Relaxed structures from a DFT study of a vacancy of O next to interstitial H in TiO2 (I41/amd)

They can include metastable forms and reference structures, such as a clean host or a free molecule. Learned potentials proposed many of the starting structures, and made any amorphous part.

A periodic cell (HO107Ti54, charge +3), relaxed in HSE06:
162
Lattice="-3.7593 7.5187 9.5863 -7.5187 3.7593 -9.5863 -13.1577 -1.8797 4.7931" pbc="T T T"
Ti -9.387 3.815 -7.154
O -11.282 3.761 -6.778
O -7.516 3.772 -6.771
O -13.172 3.756 -5.226
O -9.398 3.774 -5.218
Ti -15.043 3.749 -4.825
Ti -11.293 3.733 -4.833
Ti -7.503 3.767 -4.793
O -18.786 1.875 -4.375
O -15.056 1.877 -4.403
O -11.267 1.87 -4.402
O -7.523 1.886 -4.378
O -3.747 1.894 -4.377
O -11.275 5.62 -4.387
O -7.516 5.642 -4.364
O -11.299 3.743 -2.836
O -18.79 3.761 -2.811
O -15.032 3.756 -2.841
O -7.522 3.765 -2.814
O -11.272 7.48 -2.808
Ti -18.797 1.861 -2.401
Ti -15.064 1.878 -2.437
Ti -11.257 1.873 -2.418
Ti -7.508 1.903 -2.399
Ti -3.758 1.901 -2.401
Ti -15.054 5.607 -2.434
Ti -11.277 5.569 -2.416
Ti -7.539 5.642 -2.391
O -16.926 1.885 -1.992
O -13.16 1.856 -2.037
O -9.393 1.889 -1.989
O -5.627 1.891 -1.983
O -16.899 5.643 -1.964
O -9.42 5.634 -1.966
O -13.165 5.701 -2.029
O -15.035 1.887 -0.472
O -18.793 1.879 -0.422
O -11.291 1.895 -0.449
O -7.513 1.874 -0.43
O -3.742 1.896 -0.429
O -14.989 5.528 -0.409
O -11.331 5.526 -0.425
O -18.779 5.627 -0.407
O -7.544 5.642 -0.407
O -11.279 9.397 -0.41
Ti -13.171 1.621 -0.12
Ti -13.168 5.936 -0.107
Ti -16.912 1.889 -0.011
Ti -9.393 1.877 -0.02
Ti -5.642 1.878 -0.006
Ti -20.66 5.641 0.028
Ti -16.899 5.633 0.012
Ti -9.426 5.627 -0.003
Ti -5.682 5.636 0.029
Ti -13.174 9.55 -0.042
O -9.408 0.005 0.408
O -5.638 0.006 0.415
O -1.885 0.047 0.425
O -16.917 3.756 0.431
O -9.364 3.757 0.414
O -5.645 3.754 0.428
O -16.866 7.512 0.404
O -9.434 7.497 0.428
O -13.178 7.619 0.368
O -13.168 -0.061 0.504
O -13.218 2.484 1.464
O -13.114 5.563 1.789
O -16.917 1.894 1.978
O -9.373 1.886 1.962
O -5.63 1.878 1.977
O -1.877 1.907 1.99
O -20.68 5.638 1.986
O -16.956 5.639 1.974
O -9.46 5.614 1.995
O -5.639 5.637 1.986
O -16.915 9.395 1.968
O -13.159 9.418 1.988
O -9.404 9.388 1.983
Ti -9.404 0.013 2.382
Ti -5.646 0.004 2.38
Ti -5.584 3.75 2.389
Ti -16.987 3.758 2.399
Ti -9.248 3.777 2.378
Ti -20.677 7.522 2.401
Ti -16.925 7.517 2.383
Ti -9.407 7.512 2.394
Ti -13.156 7.626 2.426
Ti -13.158 -0.244 2.471
H -11.288 2.527 2.591
Ti -13.294 3.925 2.562
O -7.533 0.001 2.795
O -14.996 0.099 2.806
O -11.33 0.186 2.792
O -11.274 3.478 2.787
O -18.819 3.759 2.831
O -7.486 3.762 2.812
O -3.747 3.755 2.828
O -22.554 7.477 2.829
O -18.803 7.534 2.808
O -15.026 7.469 2.792
O -11.292 7.499 2.802
O -7.527 7.502 2.812
O -15.094 3.837 2.874
O -9.422 -0.017 4.346
O -13.16 7.523 4.343
O -13.153 -0.066 4.397
O -16.947 3.741 4.409
O -5.636 3.75 4.385
O -13.14 3.827 4.409
O -9.399 3.806 4.357
O -20.677 7.501 4.381
O -16.914 7.52 4.357
O -9.406 7.533 4.372
Ti -11.269 0.014 4.816
Ti -15.049 0.075 4.797
Ti -3.764 3.711 4.785
Ti -7.503 3.775 4.836
Ti -22.545 7.519 4.804
Ti -18.804 7.512 4.783
Ti -15.06 7.514 4.778
Ti -11.265 7.535 4.795
Ti -7.52 7.537 4.798
Ti -15.126 3.786 4.86
Ti -11.225 3.778 4.92
O -14.995 1.904 5.225
O -11.28 1.881 5.233
O -7.553 1.879 5.201
O -18.801 5.636 5.217
O -15.053 5.648 5.231
O -11.273 5.65 5.213
O -3.764 5.613 5.23
O -7.518 5.653 5.217
O -15.059 3.771 6.8
O -11.243 3.766 6.79
O -7.529 3.766 6.768
O -18.805 7.515 6.761
O -15.032 7.52 6.766
O -11.281 7.528 6.769
O -7.493 7.54 6.772
Ti -11.264 1.849 7.22
Ti -14.994 1.896 7.232
Ti -3.741 5.514 7.24
Ti -18.822 5.644 7.182
Ti -15.013 5.664 7.211
Ti -11.27 5.689 7.216
Ti -7.53 5.659 7.182
O -13.139 1.9 7.621
O -16.922 5.631 7.635
O -13.157 5.638 7.617
O -9.397 5.66 7.605
O -5.64 5.65 7.612
O -15.025 1.881 9.178
O -18.801 5.64 9.175
O -15.042 5.637 9.18
O -11.275 5.646 9.173
O -7.521 5.686 9.162
Ti -16.928 5.522 9.539
Ti -13.16 5.638 9.601
Ti -9.392 5.641 9.591
O -13.139 3.764 10.019
O -16.887 5.567 11.639
O -13.223 5.653 11.573

A periodic cell (HO107Ti54, charge +3), relaxed in DD-r2SCAN (16.6% exact exchange):
162
Lattice="-3.7584 7.5168 9.5413 -7.5168 3.7584 -9.5413 -13.1544 -1.8792 4.7706" pbc="T T T"
Ti -9.385 3.832 -7.117
O -11.275 3.767 -6.752
O -7.513 3.773 -6.744
O -13.164 3.76 -5.193
O -9.395 3.782 -5.184
Ti -11.29 3.736 -4.801
Ti -15.038 3.753 -4.802
Ti -7.502 3.764 -4.767
O -18.795 1.878 -4.365
O -15.048 1.879 -4.381
O -11.266 1.876 -4.38
O -7.524 1.885 -4.364
O -3.719 1.894 -4.375
O -11.27 5.628 -4.369
O -7.511 5.641 -4.35
O -11.299 3.75 -2.815
O -18.784 3.756 -2.799
O -15.026 3.758 -2.823
O -7.534 3.762 -2.792
O -11.277 7.504 -2.782
Ti -18.792 1.864 -2.386
Ti -15.051 1.885 -2.423
Ti -11.267 1.889 -2.406
Ti -7.515 1.899 -2.388
Ti -3.769 1.896 -2.398
Ti -15.05 5.612 -2.42
Ti -11.28 5.598 -2.405
Ti -7.545 5.643 -2.385
O -13.157 1.831 -2.03
O -16.912 1.873 -1.98
O -9.406 1.876 -1.976
O -5.639 1.887 -1.983
O -16.899 5.641 -1.966
O -9.419 5.64 -1.968
O -13.164 5.684 -2.019
O -18.786 1.877 -0.413
O -7.518 1.87 -0.419
O -3.749 1.887 -0.424
O -15.007 1.974 -0.436
O -11.313 1.97 -0.414
O -14.997 5.531 -0.409
O -11.322 5.534 -0.423
O -18.778 5.628 -0.404
O -7.547 5.646 -0.399
O -11.28 9.396 -0.405
Ti -13.166 1.613 -0.1
Ti -13.166 5.904 -0.086
Ti -16.905 1.892 -0.01
Ti -9.395 1.881 -0.017
Ti -5.645 1.876 -0.006
Ti -20.655 5.642 0.022
Ti -16.899 5.633 0.008
Ti -9.431 5.63 -0.005
Ti -5.694 5.636 0.027
Ti -13.168 9.535 -0.043
O -13.162 -0.081 0.386
O -9.435 0.007 0.389
O -5.637 0.002 0.407
O -1.874 0.04 0.418
O -16.933 3.759 0.422
O -9.352 3.76 0.404
O -5.643 3.753 0.414
O -16.872 7.508 0.398
O -9.434 7.5 0.415
O -13.169 7.595 0.402
O -13.213 2.112 1.702
O -13.11 5.385 1.726
O -16.938 1.888 1.969
O -9.341 1.882 1.956
O -5.631 1.878 1.971
O -1.873 1.906 1.978
O -20.682 5.641 1.982
O -16.943 5.634 1.975
O -9.466 5.614 1.99
O -5.643 5.634 1.977
O -16.895 9.389 1.969
O -13.159 9.418 2.005
O -9.411 9.388 1.977
Ti -13.162 -0.108 2.405
Ti -9.394 0.008 2.365
Ti -5.639 0.002 2.369
Ti -16.995 3.756 2.382
Ti -9.243 3.777 2.361
Ti -5.578 3.75 2.375
Ti -20.669 7.522 2.388
Ti -16.917 7.511 2.376
Ti -9.406 7.512 2.38
Ti -13.155 7.649 2.417
H -11.242 2.471 2.597
Ti -13.292 3.767 2.559
O -7.523 -0.009 2.774
O -15.018 0.082 2.776
O -11.306 0.177 2.764
O -11.261 3.428 2.752
O -18.823 3.755 2.809
O -15.096 3.763 2.838
O -7.48 3.767 2.793
O -3.745 3.756 2.807
O -15.016 7.441 2.773
O -22.553 7.507 2.803
O -18.796 7.531 2.789
O -11.3 7.471 2.779
O -7.533 7.498 2.784
O -13.153 -0.025 4.335
O -9.415 -0.02 4.331
O -9.396 3.806 4.339
O -16.908 7.525 4.345
O -13.159 7.534 4.341
O -16.95 3.757 4.39
O -13.139 3.813 4.382
O -5.631 3.752 4.37
O -20.675 7.505 4.364
O -9.407 7.54 4.353
Ti -11.268 0.005 4.775
Ti -15.049 0.065 4.756
Ti -3.756 3.715 4.774
Ti -15.138 3.781 4.829
Ti -7.491 3.773 4.808
Ti -22.544 7.518 4.777
Ti -18.799 7.512 4.762
Ti -15.052 7.507 4.763
Ti -11.268 7.527 4.773
Ti -7.52 7.532 4.765
Ti -11.21 3.773 4.888
O -15.007 1.898 5.186
O -11.276 1.877 5.194
O -7.552 1.881 5.166
O -18.8 5.639 5.18
O -15.045 5.644 5.189
O -11.274 5.645 5.177
O -3.761 5.613 5.2
O -7.521 5.65 5.183
O -7.516 3.766 6.744
O -18.804 7.516 6.741
O -15.028 7.518 6.743
O -11.282 7.523 6.741
O -7.514 7.536 6.738
O -15.054 3.766 6.763
O -11.237 3.762 6.756
Ti -18.813 5.644 7.144
Ti -7.534 5.659 7.146
Ti -11.263 1.844 7.177
Ti -14.995 1.899 7.189
Ti -3.741 5.578 7.191
Ti -15.016 5.664 7.171
Ti -11.272 5.682 7.179
O -13.138 1.898 7.574
O -16.919 5.621 7.57
O -13.152 5.631 7.566
O -9.395 5.653 7.565
O -5.639 5.675 7.572
O -15.022 1.883 9.139
O -18.8 5.618 9.124
O -15.037 5.614 9.128
O -11.274 5.648 9.135
O -7.516 5.668 9.129
Ti -16.926 5.514 9.488
Ti -13.159 5.634 9.548
Ti -9.39 5.637 9.547
O -13.135 3.762 9.961
O -16.892 5.638 11.547
O -13.203 5.651 11.517

A periodic cell (HO107Ti54, charge +3), relaxed in r2SCAN:
162
Lattice="-3.7774 7.5549 9.5809 -7.5549 3.7774 -9.5809 -13.221 -1.8887 4.7904" pbc="T T T"
Ti -9.433 3.852 -7.147
O -11.332 3.786 -6.784
O -7.551 3.792 -6.776
O -13.231 3.779 -5.21
O -9.442 3.801 -5.202
Ti -15.115 3.772 -4.823
Ti -11.347 3.754 -4.821
Ti -7.54 3.784 -4.787
O -18.89 1.888 -4.387
O -15.123 1.888 -4.403
O -11.322 1.885 -4.402
O -7.563 1.894 -4.386
O -3.737 1.904 -4.397
O -11.328 5.656 -4.39
O -7.548 5.67 -4.371
O -18.878 3.775 -2.806
O -15.104 3.777 -2.832
O -11.355 3.769 -2.823
O -7.573 3.781 -2.8
O -11.335 7.541 -2.79
Ti -18.887 1.872 -2.396
Ti -15.126 1.894 -2.432
Ti -11.324 1.898 -2.414
Ti -7.553 1.909 -2.397
Ti -3.787 1.905 -2.408
Ti -15.125 5.639 -2.429
Ti -11.338 5.625 -2.414
Ti -7.584 5.672 -2.394
O -13.224 1.844 -2.04
O -16.998 1.881 -1.992
O -9.454 1.884 -1.988
O -5.667 1.897 -1.995
O -16.984 5.672 -1.977
O -13.231 5.71 -2.029
O -9.467 5.671 -1.979
O -18.881 1.886 -0.412
O -7.556 1.879 -0.418
O -3.768 1.895 -0.423
O -15.085 1.987 -0.435
O -11.369 1.983 -0.412
O -15.073 5.554 -0.406
O -11.38 5.558 -0.421
O -18.873 5.656 -0.402
O -7.585 5.674 -0.397
O -11.337 9.443 -0.403
Ti -13.233 1.623 -0.097
Ti -13.234 5.932 -0.083
Ti -16.99 1.902 -0.01
Ti -9.444 1.891 -0.017
Ti -5.674 1.885 -0.007
Ti -20.758 5.671 0.023
Ti -16.984 5.661 0.009
Ti -9.481 5.658 -0.004
Ti -5.724 5.664 0.028
Ti -13.235 9.585 -0.044
O -13.228 -0.082 0.383
O -9.484 0.007 0.387
O -5.665 0.002 0.405
O -1.883 0.041 0.417
O -17.02 3.777 0.42
O -9.398 3.779 0.402
O -5.671 3.771 0.412
O -16.956 7.546 0.396
O -9.481 7.538 0.413
O -13.237 7.634 0.399
O -13.282 2.125 1.71
O -13.174 5.416 1.738
O -17.024 1.898 1.981
O -9.384 1.891 1.967
O -5.66 1.887 1.983
O -1.883 1.916 1.989
O -9.518 5.642 2.002
O -20.786 5.67 1.994
O -17.03 5.662 1.987
O -5.672 5.663 1.988
O -16.98 9.436 1.981
O -9.46 9.436 1.988
O -13.226 9.466 2.015
Ti -13.227 -0.108 2.414
Ti -9.442 0.009 2.374
Ti -5.668 0.001 2.379
Ti -17.081 3.774 2.392
Ti -9.29 3.796 2.372
Ti -5.605 3.768 2.384
Ti -17.001 7.548 2.386
Ti -9.454 7.55 2.389
Ti -20.773 7.561 2.397
Ti -13.221 7.685 2.425
H -11.3 2.477 2.614
Ti -13.359 3.788 2.573
O -7.561 -0.01 2.782
O -15.093 0.085 2.784
O -11.363 0.185 2.771
O -11.318 3.441 2.763
O -18.919 3.774 2.818
O -15.173 3.784 2.845
O -7.517 3.786 2.802
O -3.764 3.775 2.815
O -22.667 7.544 2.811
O -15.092 7.476 2.781
O -11.357 7.508 2.787
O -7.571 7.535 2.791
O -18.891 7.57 2.797
O -13.219 -0.026 4.355
O -9.463 -0.022 4.352
O -17.036 3.776 4.412
O -13.205 3.834 4.405
O -9.443 3.826 4.36
O -5.66 3.771 4.391
O -20.779 7.543 4.386
O -16.993 7.564 4.366
O -13.225 7.571 4.361
O -9.454 7.579 4.374
Ti -11.325 0.007 4.795
Ti -15.125 0.067 4.775
Ti -3.776 3.732 4.793
Ti -15.216 3.801 4.85
Ti -7.529 3.792 4.829
Ti -15.128 7.546 4.782
Ti -22.659 7.557 4.797
Ti -18.894 7.551 4.782
Ti -11.326 7.567 4.792
Ti -7.559 7.571 4.785
Ti -11.268 3.795 4.91
O -15.081 1.907 5.204
O -11.332 1.886 5.213
O -7.59 1.89 5.184
O -3.78 5.641 5.219
O -18.894 5.668 5.198
O -15.121 5.673 5.207
O -11.33 5.674 5.194
O -7.559 5.679 5.201
O -15.13 3.785 6.793
O -11.294 3.781 6.789
O -7.554 3.785 6.776
O -18.898 7.554 6.773
O -15.105 7.556 6.774
O -11.34 7.561 6.772
O -7.552 7.575 6.769
Ti -15.069 1.909 7.22
Ti -11.319 1.853 7.207
Ti -3.759 5.605 7.221
Ti -18.908 5.672 7.172
Ti -15.091 5.693 7.201
Ti -11.328 5.711 7.21
Ti -7.571 5.687 7.175
O -13.204 1.908 7.601
O -17.005 5.649 7.597
O -13.218 5.66 7.593
O -9.442 5.682 7.592
O -5.667 5.705 7.599
O -15.098 1.892 9.18
O -18.896 5.646 9.165
O -15.113 5.641 9.169
O -11.331 5.676 9.176
O -7.554 5.698 9.17
Ti -17.012 5.541 9.526
Ti -13.227 5.664 9.587
Ti -9.438 5.665 9.587
O -13.2 3.781 9.998
O -16.975 5.666 11.598
O -13.272 5.679 11.567

A periodic cell (HO107Ti54, charge +3), relaxed in HSEsol:
162
Lattice="-3.7394 7.4788 9.4999 -7.4788 3.7394 -9.4999 -13.088 -1.8697 4.75" pbc="T T T"
Ti -9.339 3.811 -7.087
O -11.218 3.748 -6.721
O -7.475 3.754 -6.712
O -13.098 3.742 -5.171
O -9.348 3.763 -5.16
Ti -14.963 3.735 -4.78
Ti -11.233 3.719 -4.778
Ti -7.466 3.746 -4.745
O -14.972 1.87 -4.361
O -11.209 1.867 -4.36
O -3.698 1.885 -4.355
O -18.701 1.869 -4.344
O -7.485 1.876 -4.344
O -11.214 5.6 -4.348
O -7.473 5.614 -4.329
O -18.689 3.737 -2.788
O -14.949 3.74 -2.812
O -11.243 3.732 -2.803
O -7.497 3.743 -2.781
O -11.22 7.467 -2.771
Ti -18.698 1.855 -2.375
Ti -14.976 1.876 -2.413
Ti -11.209 1.88 -2.397
Ti -7.476 1.888 -2.377
Ti -3.75 1.886 -2.388
Ti -14.975 5.587 -2.409
Ti -11.222 5.574 -2.395
Ti -7.507 5.615 -2.374
O -13.091 1.819 -2.022
O -16.826 1.862 -1.97
O -9.358 1.865 -1.966
O -5.61 1.878 -1.972
O -16.815 5.615 -1.956
O -9.372 5.613 -1.957
O -13.098 5.656 -2.01
O -18.69 1.869 -0.412
O -7.481 1.862 -0.418
O -3.73 1.876 -0.424
O -14.93 1.969 -0.435
O -11.257 1.963 -0.414
O -14.922 5.505 -0.41
O -11.265 5.508 -0.422
O -18.683 5.598 -0.402
O -7.509 5.616 -0.398
O -11.224 9.349 -0.403
Ti -13.099 1.604 -0.105
Ti -13.1 5.873 -0.088
Ti -16.82 1.883 -0.009
Ti -9.347 1.871 -0.018
Ti -5.616 1.867 -0.006
Ti -20.551 5.614 0.022
Ti -16.815 5.604 0.009
Ti -9.383 5.602 -0.004
Ti -5.664 5.607 0.026
Ti -13.1 9.485 -0.041
O -13.095 -0.082 0.379
O -9.389 0.007 0.389
O -5.608 0.002 0.406
O -1.864 0.041 0.42
O -16.845 3.74 0.421
O -9.309 3.741 0.403
O -5.612 3.734 0.413
O -16.787 7.471 0.399
O -9.384 7.463 0.414
O -13.103 7.558 0.404
O -13.144 2.083 1.701
O -13.043 5.349 1.714
O -9.294 1.873 1.946
O -16.855 1.878 1.959
O -5.601 1.869 1.961
O -1.864 1.898 1.968
O -20.579 5.613 1.974
O -16.855 5.605 1.967
O -9.421 5.585 1.98
O -5.615 5.606 1.967
O -16.81 9.342 1.961
O -9.366 9.341 1.968
O -13.092 9.372 1.994
Ti -13.096 -0.092 2.39
Ti -9.346 0.007 2.355
Ti -5.61 0.001 2.36
Ti -16.907 3.737 2.373
Ti -5.55 3.731 2.365
Ti -9.199 3.756 2.35
Ti -20.565 7.485 2.378
Ti -16.831 7.473 2.366
Ti -9.359 7.474 2.371
Ti -13.089 7.608 2.406
Ti -13.221 3.739 2.548
H -11.18 2.428 2.595
O -11.205 3.392 2.748
O -7.485 -0.006 2.764
O -14.942 0.084 2.765
O -11.248 0.189 2.754
O -18.729 3.737 2.798
O -15.017 3.735 2.825
O -7.443 3.746 2.782
O -3.725 3.739 2.796
O -14.939 7.401 2.762
O -11.244 7.428 2.769
O -22.44 7.472 2.793
O -18.701 7.492 2.778
O -7.495 7.459 2.773
O -13.087 -0.025 4.312
O -9.369 -0.023 4.311
O -5.603 3.734 4.348
O -9.349 3.792 4.317
O -20.57 7.468 4.344
O -16.822 7.488 4.325
O -13.092 7.498 4.322
O -9.36 7.503 4.333
O -16.863 3.74 4.368
O -13.072 3.797 4.362
Ti -14.972 0.062 4.736
Ti -18.703 7.475 4.742
Ti -14.975 7.471 4.743
Ti -7.482 7.494 4.744
Ti -11.212 0.004 4.755
Ti -3.736 3.698 4.754
Ti -15.058 3.762 4.807
Ti -7.453 3.756 4.784
Ti -22.431 7.479 4.756
Ti -11.212 7.49 4.753
Ti -11.154 3.753 4.866
O -7.517 1.873 5.144
O -14.928 1.889 5.165
O -11.22 1.868 5.174
O -18.705 5.611 5.158
O -14.966 5.615 5.166
O -11.219 5.616 5.157
O -7.482 5.622 5.161
O -3.743 5.584 5.18
O -14.977 3.748 6.731
O -11.18 3.742 6.728
O -7.477 3.748 6.713
O -18.709 7.478 6.71
O -14.952 7.48 6.711
O -11.224 7.485 6.711
O -7.476 7.498 6.707
Ti -11.207 1.836 7.147
Ti -18.717 5.615 7.113
Ti -14.942 5.635 7.139
Ti -7.495 5.63 7.116
Ti -11.216 5.651 7.148
Ti -14.921 1.89 7.157
Ti -3.723 5.558 7.159
O -13.072 1.889 7.544
O -16.833 5.593 7.536
O -13.085 5.604 7.535
O -9.347 5.625 7.534
O -5.61 5.649 7.54
O -14.946 1.874 9.099
O -18.705 5.59 9.082
O -14.962 5.585 9.087
O -11.218 5.619 9.095
O -7.477 5.638 9.088
Ti -16.84 5.487 9.449
Ti -13.093 5.606 9.505
Ti -9.344 5.609 9.506
O -13.068 3.743 9.919
O -16.805 5.614 11.491
O -13.137 5.623 11.466
